Relaxed structures: Pm-3m HfIr3(100) on Fm-3m HfN(100)

5 cells of HfIr3(100) on 8 of HfN(100), with [02-1] along [001]; the film is strained by +2.8% and +2.8% in the plane and −2.2% along its normal. The learned potential PET-MAD placed the film on the substrate, for up to three pairs of terminations. DFT then relaxed up to 6 Å on each side of the interface, with the rest of the substrate held and the rest of the film rigid, and the same atoms of each slab alone.

The interface (63 Hf, 45 Ir and 48 N atoms), relaxed in r2SCAN+rVV10:
156
Lattice="6.3839 6.3839 0 -6.3839 6.3839 0 0 0 38.4" pbc="T T F"
N -3.185 3.192 7.472
N 0.007 3.192 7.472
N -6.377 6.384 7.472
N -3.185 6.384 7.472
N 0.007 6.384 7.472
N 3.198 6.384 7.472
N -3.185 9.576 7.472
N 0.007 9.576 7.472
Hf -1.591 1.596 7.673
Hf -4.783 4.788 7.673
Hf -1.591 4.788 7.673
Hf 1.601 4.788 7.673
Hf -4.783 7.98 7.673
Hf -1.591 7.98 7.673
Hf 1.601 7.98 7.673
Hf -1.591 11.172 7.673
N -1.592 1.595 9.811
Hf -3.19 3.191 9.832
Hf 0.002 3.191 9.832
N -4.784 4.787 9.811
N -1.592 4.787 9.811
N 1.6 4.787 9.811
Hf -6.382 6.383 9.832
Hf -3.19 6.383 9.832
Hf 0.002 6.383 9.832
Hf 3.194 6.383 9.832
N -4.784 7.979 9.811
N -1.592 7.979 9.811
N 1.6 7.979 9.811
Hf -3.19 9.575 9.832
Hf 0.002 9.575 9.832
N -1.592 11.171 9.811
N 0 0 12.084
Hf -1.596 1.596 12.084
Hf 1.596 1.596 12.084
N -3.192 3.192 12.084
N 0 3.192 12.084
N 3.192 3.192 12.084
Hf -4.788 4.788 12.084
Hf -1.596 4.788 12.084
Hf 1.596 4.788 12.084
Hf 4.788 4.788 12.084
N -3.192 6.384 12.084
N 0 6.384 12.084
N 3.192 6.384 12.084
Hf -1.596 7.98 12.084
Hf 1.596 7.98 12.084
N 0 9.576 12.084
Hf 0.001 0.006 14.34
N -1.595 1.598 14.318
N 1.596 1.597 14.296
Hf -3.192 3.191 14.341
Hf 0.005 3.192 14.341
N -4.789 4.79 14.318
N 1.597 4.789 14.319
Hf -3.196 6.387 14.34
Hf 0 6.387 14.341
Hf 3.19 6.385 14.341
N -1.596 7.98 14.319
N 1.596 7.981 14.296
Hf -3.193 9.572 14.341
Hf 0.002 9.577 14.341
N -1.596 4.789 14.364
N 4.788 4.789 14.364
Hf -1.592 1.601 16.624
Hf 1.597 1.598 16.607
Hf -4.789 4.794 16.624
Hf 1.6 4.787 16.624
Hf -1.599 7.979 16.624
Hf 1.597 7.982 16.605
N -3.186 3.2 16.674
N -0.003 3.205 16.678
Hf -1.596 4.791 16.676
Hf 4.788 4.791 16.676
N -3.188 6.376 16.678
N -0.004 6.381 16.674
N 3.198 6.381 16.674
N 6.374 6.383 16.677
N -3.181 9.582 16.678
N -0.005 9.584 16.673
N -1.599 1.606 18.737
N 1.597 1.601 18.691
N 1.602 4.797 18.738
N -1.588 7.977 18.737
N 1.598 7.986 18.702
N 1.589 11.17 18.736
N -1.596 4.791 18.857
N 4.788 4.792 18.857
Hf 0.081 9.616 19.148
Hf -0.043 0.097 19.193
Hf 0.095 3.24 19.185
Hf -3.286 6.342 19.2
Hf 3.113 6.352 19.157
Hf -0.034 6.468 19.153
Hf -3.146 9.484 19.191
Hf 3.23 9.499 19.151
Ir -1.584 4.815 21.088
Ir 4.802 4.811 21.088
Ir -0.299 2.178 21.492
Ir 2.16 3.534 21.486
Ir -5.326 6.105 21.49
Ir 1.027 6.12 21.498
Ir 3.497 7.43 21.492
Ir -2.87 7.459 21.485
Ir -0.283 8.589 21.499
Ir 2.186 9.9 21.493
Ir -2.207 2.978 23.229
Ir 2.959 5.442 23.229
Ir -0.963 6.659 23.228
Ir 0.256 10.582 23.227
Ir 1.611 1.628 23.284
Hf 0.26 4.193 23.314
Hf -3.427 5.445 23.314
Hf 5.424 6.662 23.314
Hf -2.212 9.36 23.315
Hf 1.611 8.012 23.359
Ir -0.312 2.256 25.2
Ir 2.237 3.547 25.201
Ir -1.584 4.819 25.23
Ir 4.801 4.819 25.23
Ir -5.406 6.091 25.199
Ir 0.973 6.082 25.201
Ir -2.855 7.381 25.2
Ir 3.536 7.376 25.202
Ir -0.32 8.647 25.2
Ir 2.244 9.939 25.201
Ir 1.61 1.627 27.141
Ir -2.22 2.904 27.141
Hf 0.328 4.182 27.093
Hf -3.502 5.459 27.093
Ir 2.887 5.457 27.141
Ir -0.944 6.734 27.141
Hf 5.435 6.736 27.093
Hf 1.605 8.012 27.093
Hf -2.225 9.289 27.093
Ir 0.333 10.565 27.141
Ir -0.303 2.261 29.079
Ir 2.25 3.541 29.081
Ir -1.581 4.818 29.081
Ir 4.804 4.815 29.079
Ir -5.411 6.095 29.081
Ir 0.974 6.092 29.079
Ir -2.856 7.368 29.079
Ir 3.526 7.372 29.081
Ir -0.304 8.648 29.081
Ir 2.251 9.922 29.079
Ir 1.615 1.621 30.93
Ir -2.215 2.897 30.93
Hf 0.33 4.181 30.929
Hf -3.501 5.457 30.929
Ir 2.892 5.451 30.93
Ir -0.939 6.728 30.93
Hf 5.437 6.734 30.929
Hf 1.606 8.011 30.929
Hf -2.224 9.288 30.929
Ir 0.338 10.558 30.93

The strained slab of Pm-3m HfIr3(100) alone (15 Hf and 45 Ir atoms), relaxed in r2SCAN+rVV10:
60
Lattice="6.3839 6.3839 0 -6.3839 6.3839 0 0 0 23.04" pbc="T T F"
Ir -0.305 2.274 6.801
Ir 2.249 3.551 6.801
Ir -1.582 4.828 6.801
Ir 4.803 4.828 6.801
Ir -5.412 6.105 6.801
Ir 0.972 6.105 6.801
Ir -2.858 7.381 6.801
Ir 3.525 7.382 6.801
Ir -0.305 8.659 6.801
Ir 2.249 9.935 6.801
Ir 1.611 1.636 8.576
Ir -2.22 2.913 8.576
Hf 0.333 4.19 8.609
Hf -3.497 5.467 8.609
Ir 2.888 5.466 8.576
Ir -0.943 6.743 8.576
Hf 5.441 6.744 8.609
Hf 1.61 8.02 8.609
Hf -2.22 9.297 8.609
Ir 0.334 10.573 8.576
Ir -0.305 2.275 10.544
Ir 2.248 3.552 10.544
Ir -1.582 4.829 10.544
Ir 4.802 4.828 10.544
Ir -5.413 6.106 10.544
Ir 0.972 6.105 10.544
Ir -2.858 7.382 10.544
Ir 3.525 7.382 10.544
Ir -0.306 8.659 10.544
Ir 2.249 9.935 10.544
Hf 0.33 4.191 12.408
Hf -3.5 5.468 12.408
Hf 5.437 6.745 12.408
Hf 1.607 8.021 12.408
Hf -2.223 9.298 12.408
Ir 1.612 1.636 12.455
Ir -2.219 2.913 12.455
Ir 2.889 5.467 12.455
Ir -0.942 6.743 12.455
Ir 0.335 10.574 12.455
Ir -0.301 2.27 14.394
Ir 2.251 3.55 14.395
Ir -1.579 4.827 14.395
Ir 4.806 4.824 14.394
Ir -5.409 6.104 14.395
Ir 0.976 6.101 14.394
Ir -2.854 7.377 14.394
Ir 3.528 7.381 14.395
Ir -0.302 8.658 14.395
Ir 2.253 9.931 14.394
Ir 1.617 1.63 16.245
Ir -2.213 2.907 16.245
Hf 0.331 4.19 16.243
Hf -3.499 5.466 16.243
Ir 2.894 5.46 16.245
Ir -0.937 6.737 16.245
Hf 5.439 6.743 16.243
Hf 1.608 8.02 16.243
Hf -2.222 9.297 16.243
Ir 0.34 10.567 16.245

The interface (63 Hf, 45 Ir and 48 N atoms), relaxed in r2SCAN+rVV10:
156
Lattice="6.3839 6.3839 0 -6.3839 6.3839 0 0 0 38.4" pbc="T T F"
N -3.185 3.192 7.437
N 0.007 3.192 7.437
N -6.377 6.384 7.437
N -3.185 6.384 7.437
N 0.007 6.384 7.437
N 3.198 6.384 7.437
N -3.185 9.576 7.437
N 0.007 9.576 7.437
Hf -1.591 1.596 7.638
Hf -4.783 4.788 7.638
Hf -1.591 4.788 7.638
Hf 1.601 4.788 7.638
Hf -4.783 7.98 7.638
Hf -1.591 7.98 7.638
Hf 1.601 7.98 7.638
Hf -1.591 11.172 7.638
N -1.592 1.595 9.777
Hf -3.19 3.191 9.798
Hf 0.002 3.191 9.798
N -4.784 4.787 9.777
N -1.592 4.787 9.777
N 1.6 4.787 9.777
Hf -6.382 6.383 9.798
Hf -3.19 6.383 9.798
Hf 0.002 6.383 9.798
Hf 3.194 6.383 9.798
N -4.784 7.979 9.777
N -1.592 7.979 9.777
N 1.6 7.979 9.777
Hf -3.19 9.575 9.798
Hf 0.002 9.575 9.798
N -1.592 11.171 9.777
N 0 0 12.05
Hf -1.596 1.596 12.05
Hf 1.596 1.596 12.05
N -3.192 3.192 12.05
N 0 3.192 12.05
N 3.192 3.192 12.05
Hf -4.788 4.788 12.05
Hf -1.596 4.788 12.05
Hf 1.596 4.788 12.05
Hf 4.788 4.788 12.05
N -3.192 6.384 12.05
N 0 6.384 12.05
N 3.192 6.384 12.05
Hf -1.596 7.98 12.05
Hf 1.596 7.98 12.05
N 0 9.576 12.05
N -1.594 4.789 14.236
N 4.789 4.789 14.236
N -1.593 1.596 14.27
N 1.597 1.597 14.303
Hf -0.01 3.193 14.314
Hf 3.193 3.205 14.314
N -4.786 4.79 14.268
N 1.596 4.787 14.27
Hf -3.179 6.385 14.314
Hf 0.007 6.394 14.309
Hf 3.183 6.39 14.309
N -1.597 7.981 14.269
N 1.597 7.981 14.313
Hf 0.011 9.571 14.309
Hf 3.187 9.567 14.309
Hf 0.001 12.757 14.314
Hf -1.594 4.789 16.539
Hf 4.79 4.789 16.539
Hf 1.598 1.598 16.57
N -0.012 3.166 16.63
N 3.167 3.207 16.63
Hf -4.746 4.759 16.557
Hf 1.559 4.819 16.56
N -6.354 6.371 16.628
N -3.175 6.413 16.628
N -0.006 6.412 16.648
N 3.168 6.377 16.649
Hf 4.761 7.942 16.559
Hf -1.563 8.021 16.558
Hf 1.599 7.981 16.638
N 0.029 9.585 16.648
N 3.203 9.551 16.649
N -1.593 4.791 18.632
N -1.592 11.173 18.632
N -4.672 4.821 18.755
N 1.484 4.758 18.762
N 4.823 7.867 18.759
N -4.785 7.982 18.801
N -1.624 8.096 18.758
Hf -0.1 3.091 18.896
Hf 3.093 3.295 18.895
Hf -6.278 6.283 18.891
Hf -3.088 6.488 18.89
N 1.602 7.982 18.904
Hf -3.145 3.225 19.101
Hf 3.226 6.341 19.101
Hf -0.042 6.36 19.1
Hf -0.023 9.621 19.099
Ir -4.779 7.981 20.956
Hf 1.611 7.986 21.458
Ir -2.238 2.943 21.557
Hf 0.425 4.24 21.609
Hf -3.565 5.359 21.62
Ir 2.951 5.458 21.561
Ir -0.917 6.654 21.56
Hf 5.364 6.794 21.613
Hf -2.139 9.187 21.615
Ir 0.278 10.521 21.556
Ir -0.243 2.257 23.352
Ir 2.265 3.465 23.356
Ir -1.573 4.796 23.385
Ir -5.418 6.131 23.352
Ir 0.992 6.107 23.402
Ir -2.908 7.342 23.356
Ir 3.496 7.368 23.402
Ir -0.267 8.614 23.401
Ir 2.238 9.871 23.401
Ir -1.575 11.182 23.384
Ir -2.203 2.887 25.34
Hf 0.348 4.158 25.331
Hf -3.5 5.437 25.33
Ir 2.897 5.425 25.34
Ir -0.949 6.71 25.339
Hf 5.448 6.723 25.33
Ir -4.769 7.99 25.34
Hf -2.215 9.259 25.331
Ir 0.336 10.555 25.339
Hf 1.616 7.991 25.362
Ir -0.299 2.245 27.231
Ir 2.254 3.521 27.231
Ir -1.576 4.798 27.231
Ir -5.406 6.074 27.231
Ir 0.978 6.075 27.231
Ir -2.852 7.352 27.231
Ir 3.531 7.351 27.231
Ir -0.299 8.628 27.231
Ir 2.255 9.906 27.231
Ir -1.575 11.182 27.231
Hf 0.342 4.164 29.142
Hf -3.489 5.44 29.142
Hf 5.449 6.717 29.142
Hf 1.618 7.994 29.142
Hf -2.212 9.271 29.142
Ir -2.215 2.883 29.196
Ir 2.892 5.437 29.196
Ir -0.939 6.714 29.196
Ir -4.769 7.991 29.196
Ir 0.338 10.544 29.196
Ir -0.299 2.249 30.956
Ir 2.258 3.517 30.957
Ir -1.572 4.793 30.957
Ir -5.402 6.07 30.957
Ir 0.978 6.08 30.956
Ir 3.535 7.347 30.957
Ir -2.852 7.356 30.956
Ir -0.295 8.624 30.957
Ir 2.255 9.91 30.956
Ir -1.575 11.187 30.956

The strained slab of Pm-3m HfIr3(100) alone (15 Hf and 45 Ir atoms), relaxed in r2SCAN+rVV10:
60
Lattice="6.3839 6.3839 0 -6.3839 6.3839 0 0 0 23.04" pbc="T T F"
Ir -2.199 2.889 6.869
Hf 0.352 4.167 6.859
Hf -3.478 5.444 6.859
Ir 2.908 5.442 6.869
Ir -0.923 6.719 6.869
Hf 5.459 6.72 6.859
Ir -4.753 7.996 6.869
Hf 1.629 7.997 6.859
Hf -2.202 9.274 6.859
Ir 0.354 10.549 6.869
Ir -0.285 2.251 8.672
Ir 2.268 3.528 8.672
Ir -1.562 4.804 8.672
Ir -5.393 6.081 8.672
Ir 0.992 6.081 8.672
Ir -2.838 7.358 8.672
Ir 3.545 7.358 8.672
Ir -0.285 8.635 8.672
Ir 2.269 9.911 8.672
Ir -1.562 11.188 8.673
Ir -2.2 2.889 10.63
Hf 0.353 4.166 10.632
Hf -3.477 5.443 10.632
Ir 2.907 5.443 10.63
Ir -0.923 6.719 10.63
Hf 5.461 6.72 10.632
Ir -4.754 7.996 10.63
Hf 1.63 7.997 10.632
Hf -2.2 9.273 10.632
Ir 0.354 10.55 10.63
Ir -0.285 2.251 12.519
Ir 2.268 3.527 12.519
Ir -1.562 4.804 12.519
Ir -5.392 6.081 12.519
Ir 0.992 6.082 12.519
Ir -2.838 7.358 12.519
Ir 3.545 7.357 12.519
Ir -0.285 8.634 12.519
Ir 2.269 9.912 12.519
Ir -1.561 11.189 12.519
Hf 0.356 4.17 14.43
Hf -3.475 5.447 14.43
Hf 5.463 6.723 14.43
Hf 1.632 8 14.43
Hf -2.198 9.277 14.43
Ir -2.201 2.89 14.483
Ir 2.906 5.443 14.483
Ir -0.924 6.72 14.483
Ir -4.755 7.997 14.483
Ir 0.352 10.55 14.483
Ir -0.285 2.256 16.244
Ir 2.272 3.523 16.244
Ir -1.558 4.8 16.244
Ir -5.388 6.076 16.244
Ir 0.992 6.086 16.244
Ir -2.838 7.363 16.244
Ir 3.549 7.353 16.244
Ir -0.281 8.63 16.244
Ir 2.269 9.916 16.244
Ir -1.561 11.193 16.244
